Relaxed point defects in WZr2B6 (P6/mmm)

Each is one defect in a periodic cell, named by the atoms that it adds and removes. Nearby atoms may have rearranged, and its site needn't be the most stable one. Unless it was free, the lattice is the bulk crystal's, which may come from another functional.

One interstitial H atom (B12HW2Zr4, net moment 0.8 μB), relaxed in r2SCAN with the lattice free:
19
Lattice="5.3879 0.0011 0.0003 -8.081 4.6656 0 0 0 7.0642" pbc="T T T"
W 0.023 0.039 0.047
Zr 2.702 1.502 0.001
Zr -0.049 3.09 0.001
B -0.895 1.511 1.78
B 0.875 1.515 1.78
B -3.59 3.112 1.842
B -1.828 3.114 1.775
B -6.324 4.645 1.78
B -4.469 4.639 1.775
Zr 2.683 1.529 3.539
Zr -0.017 3.087 3.539
W -2.703 4.648 3.525
B -0.897 1.505 5.282
B 0.86 1.488 5.272
B -3.593 3.107 5.254
B -1.807 3.106 5.258
B -6.329 4.641 5.282
B -4.487 4.653 5.258
H -3.554 3.174 6.706
